Relaxed structures from a DFT study of interstitial Cu at the Ga core of the 30° Shockley partial in GaAs (F-43m)

They can include metastable forms and reference structures, such as a clean host or a free molecule. Learned potentials proposed many of the starting structures, and made any amorphous part.

The defect in the perfect supercell (As288CuGa288, charge +1), relaxed in r2SCAN:
577
Lattice="20.8284 -19.6372 0 20.8284 19.6372 0 0 0 16.0337" pbc="T T T"
As 30.034 -4.106 0.007
Ga 27.763 0.008 -0.001
As 34.712 2.51 0.007
Ga 30.076 3.279 -0.001
Cu 34.003 -1.95 1.233
Ga 19.688 -16.355 2.002
As 19.677 -13.904 2.002
As 26.617 -13.912 2.002
Ga 15.046 -13.086 2.004
Ga 21.993 -13.089 2.002
As 15.045 -10.634 2.002
As 21.989 -10.636 2.002
As 28.927 -10.643 2.002
Ga 10.415 -9.816 2.002
Ga 17.36 -9.817 2.002
Ga 24.303 -9.82 2.002
As 10.416 -7.363 2.002
As 17.359 -7.364 2.002
As 24.3 -7.365 2.002
As 31.234 -7.374 2.002
Ga 33.572 -6.657 1.977
Ga 12.731 -6.546 2.002
Ga 19.673 -6.546 2.002
Ga 26.612 -6.549 2.004
As 33.535 -4.166 2.042
As 5.79 -4.092 2.002
As 12.731 -4.092 2.002
As 19.672 -4.092 2.002
As 26.604 -4.093 2.006
Ga 8.104 -3.273 2.002
Ga 15.045 -3.274 2.002
Ga 21.984 -3.273 2.002
Ga 28.909 -3.266 2.024
Ga 35.955 -3.331 2.043
As 1.166 -0.818 2.002
As 8.104 -0.819 2.002
As 15.045 -0.82 2.002
As 21.985 -0.819 2.002
As 28.912 -0.814 2.008
As 35.936 -0.772 2.043
Ga 3.482 0.001 2.002
Ga 10.418 -0.002 2.002
Ga 17.358 -0.002 2.002
Ga 24.297 0.002 2.002
Ga 31.211 0.024 2.016
Ga 38.297 0.025 1.977
As 3.477 2.454 2.002
As 10.417 2.452 2.002
As 17.359 2.452 2.002
As 24.298 2.455 2.002
As 31.235 2.471 2.008
As 38.194 2.468 2.002
Ga 5.792 3.271 2.002
Ga 12.732 3.268 2.002
Ga 19.672 3.271 2.002
Ga 26.609 3.277 2.004
Ga 33.545 3.291 2.024
As 12.731 5.723 2.002
As 19.673 5.725 2.002
As 26.614 5.73 2.002
As 33.556 5.739 2.006
Ga 8.103 6.539 2.002
Ga 15.046 6.537 2.002
Ga 21.986 6.544 2.002
Ga 28.927 6.549 2.002
As 15.047 8.994 2.002
As 21.988 8.999 2.002
As 28.93 9.002 2.002
Ga 10.413 9.802 2.002
Ga 17.362 9.809 2.002
Ga 24.302 9.818 2.002
As 17.366 12.267 2.004
As 24.304 12.273 2.002
Ga 19.682 13.085 2.003
Ga 26.618 13.091 2.002
As 19.681 15.542 2.004
Ga 21.998 16.364 2.003
As 20.836 -17.18 4.007
Ga 23.152 -16.363 4.006
As 16.204 -13.907 4.006
As 23.147 -13.909 4.006
Ga 18.52 -13.088 4.007
Ga 25.462 -13.093 4.006
As 11.572 -10.631 4.008
As 18.517 -10.636 4.006
As 25.459 -10.638 4.006
Ga 13.888 -9.816 4.007
Ga 20.832 -9.818 4.006
Ga 27.773 -9.823 4.007
As 13.888 -7.363 4.006
As 20.83 -7.365 4.006
As 27.771 -7.368 4.006
Ga 30.083 -6.552 4.014
Ga 9.26 -6.545 4.006
Ga 16.202 -6.546 4.006
Ga 23.143 -6.547 4.007
As 9.26 -4.091 4.006
As 16.202 -4.092 4.006
As 23.139 -4.092 4.008
As 30.072 -4.095 4.017
Ga 4.635 -3.273 4.006
Ga 11.574 -3.274 4.006
Ga 18.515 -3.274 4.006
Ga 25.449 -3.272 4.011
Ga 32.38 -3.282 4.04
As 4.635 -0.819 4.006
As 11.574 -0.82 4.006
As 18.515 -0.82 4.006
As 25.45 -0.818 4.008
As 32.404 -0.82 3.998
As 39.357 -0.82 4.014
Ga 0.019 0.004 4.009
Ga 6.949 -0.001 4.006
Ga 13.888 -0.003 4.006
Ga 20.828 0 4.006
Ga 27.758 0.007 4.015
Ga 34.717 0.024 4.04
As 6.947 2.453 4.006
As 13.888 2.452 4.006
As 20.829 2.454 4.006
As 27.766 2.459 4.009
As 34.715 2.471 4.017
Ga 9.261 3.269 4.006
Ga 16.202 3.268 4.006
Ga 23.141 3.273 4.007
Ga 30.076 3.285 4.015
Ga 37.034 3.279 4.014
As 9.26 5.724 4.006
As 16.203 5.723 4.006
As 23.143 5.728 4.006
As 30.084 5.735 4.008
Ga 11.574 6.537 4.006
Ga 18.516 6.541 4.006
Ga 25.456 6.548 4.007
Ga 32.398 6.555 4.011
As 11.573 8.994 4.007
As 18.518 8.997 4.008
As 25.458 9.001 4.006
Ga 13.889 9.801 4.008
Ga 20.832 9.815 4.007
Ga 27.772 9.82 4.006
As 13.893 12.262 4.014
As 20.834 12.27 4.008
As 27.774 12.274 4.006
Ga 16.211 13.072 4.011
Ga 23.149 13.09 4.007
As 23.149 15.545 4.008
Ga 18.538 16.363 4.011
As 37.051 -4.106 4.058
Ga 19.68 -16.36 6.012
As 19.676 -13.908 6.011
As 26.617 -13.911 6.011
Ga 15.046 -13.088 6.011
Ga 21.991 -13.09 6.011
As 15.045 -10.635 6.01
As 21.988 -10.637 6.01
As 28.93 -10.64 6.011
Ga 10.415 -9.815 6.012
Ga 17.36 -9.817 6.011
Ga 24.302 -9.82 6.011
As 10.416 -7.362 6.011
As 17.359 -7.364 6.01
As 24.301 -7.365 6.01
As 31.242 -7.37 6.013
Ga 33.552 -6.553 6.014
Ga 12.731 -6.545 6.01
Ga 19.673 -6.546 6.01
Ga 26.613 -6.548 6.011
As 5.789 -4.092 6.011
As 12.731 -4.092 6.01
As 19.671 -4.092 6.011
As 26.608 -4.093 6.013
As 33.557 -4.096 6.026
Ga 8.104 -3.273 6.011
Ga 15.045 -3.274 6.01
Ga 21.983 -3.273 6.012
Ga 28.917 -3.272 6.021
Ga 35.864 -3.266 6.039
As 1.167 -0.819 6.012
As 8.104 -0.819 6.01
As 15.045 -0.82 6.01
As 21.983 -0.819 6.011
As 28.926 -0.817 6.011
As 35.877 -0.815 6.026
Ga 3.481 0.001 6.011
Ga 10.418 -0.002 6.01
Ga 17.358 -0.002 6.01
Ga 24.294 0.002 6.012
Ga 31.236 0.006 6.011
Ga 38.192 0.009 6.015
As 3.477 2.455 6.011
As 10.417 2.452 6.01
As 17.359 2.452 6.01
As 24.297 2.456 6.011
As 31.242 2.458 6.011
As 38.192 2.459 6.013
Ga 5.792 3.272 6.01
Ga 12.731 3.268 6.01
Ga 19.672 3.271 6.011
Ga 26.608 3.278 6.013
Ga 33.553 3.285 6.021
As 12.731 5.723 6.011
As 19.673 5.726 6.011
As 26.613 5.73 6.011
As 33.557 5.735 6.013
Ga 8.103 6.542 6.011
Ga 15.045 6.537 6.01
Ga 21.986 6.545 6.011
Ga 28.925 6.551 6.013
As 15.047 8.993 6.012
As 21.988 8.999 6.011
As 28.929 9.004 6.011
Ga 10.415 9.81 6.012
Ga 17.362 9.81 6.013
Ga 24.302 9.819 6.011
As 17.364 12.266 6.017
As 24.303 12.273 6.011
Ga 19.679 13.088 6.011
Ga 26.618 13.092 6.011
As 19.681 15.544 6.017
Ga 21.996 16.364 6.013
As 20.834 -17.181 8.015
Ga 23.15 -16.363 8.014
As 16.203 -13.906 8.015
As 23.147 -13.91 8.014
Ga 18.519 -13.089 8.015
Ga 25.461 -13.093 8.014
As 11.572 -10.633 8.015
As 18.517 -10.636 8.014
As 25.459 -10.638 8.014
Ga 13.887 -9.817 8.014
Ga 20.831 -9.818 8.014
Ga 27.772 -9.822 8.015
As 13.888 -7.364 8.014
As 20.83 -7.365 8.014
As 27.771 -7.367 8.015
Ga 9.26 -6.544 8.015
Ga 16.202 -6.546 8.014
Ga 23.143 -6.546 8.014
Ga 30.082 -6.549 8.017
As 9.26 -4.091 8.015
As 16.201 -4.092 8.014
As 23.14 -4.092 8.015
As 30.082 -4.093 8.018
As 37.033 -4.093 8.028
Ga 4.635 -3.273 8.016
Ga 11.575 -3.274 8.014
Ga 18.514 -3.274 8.014
Ga 25.451 -3.272 8.017
Ga 32.392 -3.273 8.023
As 4.635 -0.819 8.015
As 11.575 -0.82 8.014
As 18.514 -0.82 8.014
As 25.455 -0.818 8.014
As 32.402 -0.818 8.007
As 39.351 -0.818 8.012
Ga 0.009 0.003 8.014
Ga 6.949 -0.001 8.014
Ga 13.889 -0.003 8.014
Ga 20.827 -0.001 8.015
Ga 27.766 0.004 8.014
Ga 34.713 0.009 8.023
As 6.947 2.453 8.014
As 13.888 2.452 8.014
As 20.828 2.453 8.015
As 27.769 2.457 8.015
As 34.716 2.461 8.018
Ga 9.261 3.27 8.014
Ga 16.202 3.268 8.014
Ga 23.14 3.274 8.015
Ga 30.081 3.278 8.014
Ga 37.032 3.279 8.017
As 9.26 5.725 8.014
As 16.203 5.723 8.015
As 23.143 5.728 8.015
As 30.086 5.731 8.014
Ga 11.574 6.54 8.014
Ga 18.516 6.542 8.016
Ga 25.455 6.548 8.015
Ga 32.398 6.552 8.017
As 11.573 8.996 8.015
As 18.517 8.997 8.017
As 25.458 9.002 8.015
Ga 13.887 9.811 8.014
Ga 20.831 9.816 8.015
Ga 27.772 9.821 8.015
As 13.889 12.267 8.012
As 20.833 12.272 8.016
As 27.774 12.274 8.015
Ga 16.202 13.087 8.018
Ga 23.147 13.091 8.015
As 23.148 15.545 8.017
Ga 18.52 16.365 8.018
Ga 19.678 -16.361 10.018
As 19.675 -13.908 10.018
As 26.617 -13.911 10.018
Ga 15.045 -13.087 10.018
Ga 21.991 -13.091 10.018
As 15.045 -10.635 10.018
As 21.988 -10.637 10.018
As 28.93 -10.64 10.018
Ga 10.415 -9.815 10.019
Ga 17.36 -9.817 10.018
Ga 24.302 -9.82 10.018
As 10.416 -7.362 10.019
As 17.359 -7.364 10.019
As 24.3 -7.365 10.018
As 31.243 -7.368 10.018
Ga 33.557 -6.553 10.013
Ga 12.731 -6.545 10.019
Ga 19.673 -6.546 10.018
Ga 26.612 -6.548 10.018
As 5.791 -4.092 10.019
As 12.731 -4.092 10.019
As 19.671 -4.092 10.019
As 26.61 -4.093 10.019
As 33.56 -4.097 10.017
Ga 8.105 -3.273 10.019
Ga 15.045 -3.274 10.019
Ga 21.983 -3.273 10.018
Ga 28.921 -3.272 10.018
Ga 35.872 -3.272 10.028
As 1.164 -0.818 10.017
As 8.105 -0.819 10.018
As 15.045 -0.82 10.019
As 21.984 -0.819 10.018
As 28.925 -0.818 10.017
As 35.879 -0.818 10.017
Ga 3.479 0.001 10.018
Ga 10.419 -0.002 10.018
Ga 17.358 -0.003 10.019
Ga 24.296 0.002 10.017
Ga 31.234 0.007 9.999
Ga 38.194 0.005 10.013
As 3.476 2.454 10.018
As 10.418 2.452 10.018
As 17.359 2.451 10.018
As 24.298 2.455 10.018
As 31.242 2.459 10.017
As 38.191 2.457 10.018
Ga 5.791 3.272 10.018
Ga 12.732 3.269 10.018
Ga 19.672 3.27 10.019
Ga 26.61 3.277 10.017
Ga 33.555 3.282 10.018
As 12.731 5.724 10.018
As 19.673 5.725 10.019
As 26.613 5.73 10.018
As 33.558 5.733 10.019
Ga 8.103 6.542 10.018
Ga 15.045 6.54 10.018
Ga 21.986 6.545 10.019
Ga 28.926 6.55 10.017
As 15.046 8.995 10.017
As 21.988 8.999 10.019
As 28.929 9.003 10.018
Ga 10.415 9.812 10.018
Ga 17.359 9.816 10.02
Ga 24.302 9.819 10.019
As 17.36 12.273 10.021
As 24.304 12.273 10.019
Ga 19.675 13.09 10.019
Ga 26.618 13.092 10.019
As 19.674 15.545 10.021
Ga 21.991 16.365 10.02
As 20.834 -17.181 12.022
Ga 23.15 -16.363 12.022
As 16.204 -13.905 12.022
As 23.147 -13.91 12.022
Ga 18.52 -13.088 12.022
Ga 25.461 -13.093 12.022
As 11.573 -10.632 12.023
As 18.517 -10.635 12.023
As 25.459 -10.639 12.023
Ga 13.888 -9.816 12.022
Ga 20.831 -9.818 12.022
Ga 27.772 -9.823 12.022
As 13.888 -7.363 12.023
As 20.829 -7.365 12.023
As 27.77 -7.367 12.021
Ga 30.081 -6.553 12.018
Ga 9.26 -6.545 12.023
Ga 16.202 -6.546 12.023
Ga 23.143 -6.547 12.022
As 9.26 -4.091 12.023
As 16.201 -4.092 12.023
As 23.14 -4.092 12.023
As 30.081 -4.096 12.021
As 37.028 -4.089 12.035
Ga 4.635 -3.273 12.023
Ga 11.575 -3.274 12.023
Ga 18.515 -3.274 12.023
Ga 25.45 -3.273 12.02
Ga 32.392 -3.284 12.011
As 4.636 -0.819 12.021
As 11.575 -0.82 12.023
As 18.515 -0.82 12.023
As 25.452 -0.819 12.021
As 32.415 -0.828 11.988
As 39.352 -0.818 12.015
Ga 0.011 0.003 12.02
Ga 6.95 -0.001 12.022
Ga 13.888 -0.003 12.023
Ga 20.828 -0.001 12.023
Ga 27.76 0.005 12.015
Ga 34.723 0.013 12.011
As 6.947 2.453 12.022
As 13.888 2.451 12.023
As 20.829 2.453 12.023
As 27.768 2.458 12.022
As 34.718 2.462 12.021
Ga 9.261 3.27 12.023
Ga 16.202 3.268 12.022
Ga 23.141 3.274 12.023
Ga 30.078 3.283 12.015
Ga 37.034 3.281 12.018
As 9.26 5.724 12.022
As 16.203 5.722 12.021
As 23.143 5.727 12.023
As 30.085 5.734 12.021
Ga 11.574 6.54 12.022
Ga 18.516 6.541 12.023
Ga 25.456 6.548 12.023
Ga 32.399 6.554 12.02
As 11.573 8.996 12.021
As 18.518 8.997 12.022
As 25.459 9.001 12.023
Ga 13.887 9.809 12.02
Ga 20.832 9.815 12.022
Ga 27.772 9.82 12.023
As 13.89 12.266 12.015
As 20.834 12.27 12.02
As 27.774 12.274 12.023
Ga 16.202 13.089 12.025
Ga 23.148 13.09 12.022
As 23.149 15.545 12.022
Ga 18.518 16.365 12.025
Ga 31.209 0.025 13.922
Ga 19.682 -16.359 14.025
As 19.676 -13.907 14.026
As 26.617 -13.911 14.027
Ga 15.047 -13.086 14.025
Ga 21.991 -13.09 14.026
As 15.045 -10.634 14.027
As 21.988 -10.637 14.027
As 28.929 -10.641 14.026
Ga 10.415 -9.816 14.027
Ga 17.36 -9.816 14.027
Ga 24.302 -9.82 14.026
As 10.416 -7.363 14.028
As 17.359 -7.363 14.027
As 24.299 -7.365 14.027
As 31.24 -7.371 14.023
Ga 33.552 -6.561 14.011
Ga 12.731 -6.546 14.027
Ga 19.673 -6.546 14.027
Ga 26.612 -6.549 14.025
As 5.79 -4.092 14.027
As 12.731 -4.092 14.027
As 19.672 -4.092 14.027
As 26.606 -4.093 14.025
As 33.555 -4.102 14.015
Ga 8.104 -3.273 14.027
Ga 15.045 -3.274 14.027
Ga 21.984 -3.273 14.027
Ga 28.914 -3.274 14.014
Ga 35.868 -3.269 14.04
As 1.17 -0.819 14.02
As 8.104 -0.819 14.027
As 15.045 -0.82 14.027
As 21.985 -0.819 14.027
As 28.916 -0.819 14.024
As 35.882 -0.811 14.015
Ga 3.484 0.001 14.025
Ga 10.418 -0.003 14.027
Ga 17.358 -0.002 14.027
Ga 24.296 0.002 14.026
Ga 38.2 0.012 14.011
As 3.477 2.454 14.026
As 10.417 2.452 14.027
As 17.359 2.452 14.027
As 24.298 2.455 14.027
As 31.241 2.469 14.024
As 38.192 2.461 14.023
Ga 5.792 3.272 14.027
Ga 12.731 3.268 14.027
Ga 19.672 3.271 14.027
Ga 26.609 3.277 14.025
Ga 33.555 3.289 14.014
As 12.731 5.723 14.026
As 19.673 5.725 14.027
As 26.613 5.73 14.027
As 33.557 5.738 14.026
Ga 8.103 6.541 14.026
Ga 15.046 6.535 14.025
Ga 21.986 6.545 14.027
Ga 28.926 6.55 14.026
As 15.049 8.99 14.02
As 21.988 8.999 14.027
As 28.93 9.002 14.027
Ga 10.415 9.808 14.025
Ga 17.363 9.81 14.026
Ga 24.302 9.818 14.027
As 17.366 12.267 14.022
As 24.303 12.273 14.027
Ga 19.681 13.086 14.024
Ga 26.618 13.091 14.027
As 19.682 15.541 14.022
Ga 21.997 16.363 14.026
As 20.836 -17.18 16.03
Ga 23.152 -16.363 16.031
As 16.206 -13.9 16.031
As 23.147 -13.91 16.031
Ga 18.522 -13.085 16.03
Ga 25.461 -13.094 16.031
As 11.573 -10.634 16.032
As 18.518 -10.633 16.031
As 25.457 -10.64 16.031
Ga 13.888 -9.817 16.031
Ga 20.833 -9.817 16.031
Ga 27.77 -9.826 16.03
As 13.888 -7.364 16.031
As 20.831 -7.363 16.031
As 27.765 -7.371 16.031
Ga 30.079 -6.565 16.026
Ga 9.26 -6.545 16.031
Ga 16.202 -6.546 16.031
Ga 23.144 -6.546 16.031
As 9.26 -4.091 16.031
As 16.202 -4.092 16.031
As 23.142 -4.092 16.032
As 37.046 -4.102 16.03
Ga 4.636 -3.273 16.031
Ga 11.574 -3.274 16.031
Ga 18.515 -3.274 16.031
Ga 25.453 -3.272 16.032
Ga 32.325 -3.331 15.981
As 4.635 -0.819 16.031
As 11.575 -0.82 16.031
As 18.515 -0.82 16.031
As 25.455 -0.818 16.03
As 32.335 -0.771 15.997
As 39.37 -0.828 16
Ga 0.028 0.004 16.024
Ga 6.949 -0.001 16.031
Ga 13.888 -0.003 16.031
Ga 20.828 -0.001 16.031
Ga 34.745 0.091 15.981
As 6.947 2.453 16.031
As 13.888 2.452 16.031
As 20.829 2.454 16.031
As 27.767 2.459 16.031
Ga 9.261 3.269 16.031
Ga 16.202 3.268 16.031
Ga 23.141 3.274 16.031
Ga 37.046 3.288 16.026
As 9.259 5.724 16.031
As 16.203 5.723 16.031
As 23.143 5.727 16.031
As 30.085 5.731 16.03
Ga 11.574 6.537 16.031
Ga 18.516 6.541 16.031
Ga 25.456 6.547 16.031
Ga 32.398 6.551 16.032
As 11.573 8.994 16.03
As 18.518 8.996 16.031
As 25.459 9.001 16.031
Ga 13.892 9.793 16.024
Ga 20.832 9.815 16.031
Ga 27.772 9.82 16.031
As 13.906 12.252 16
As 20.834 12.271 16.031
As 27.774 12.274 16.031
Ga 16.219 13.076 16.029
Ga 23.149 13.09 16.032
As 23.149 15.545 16.031
Ga 18.536 16.353 16.029
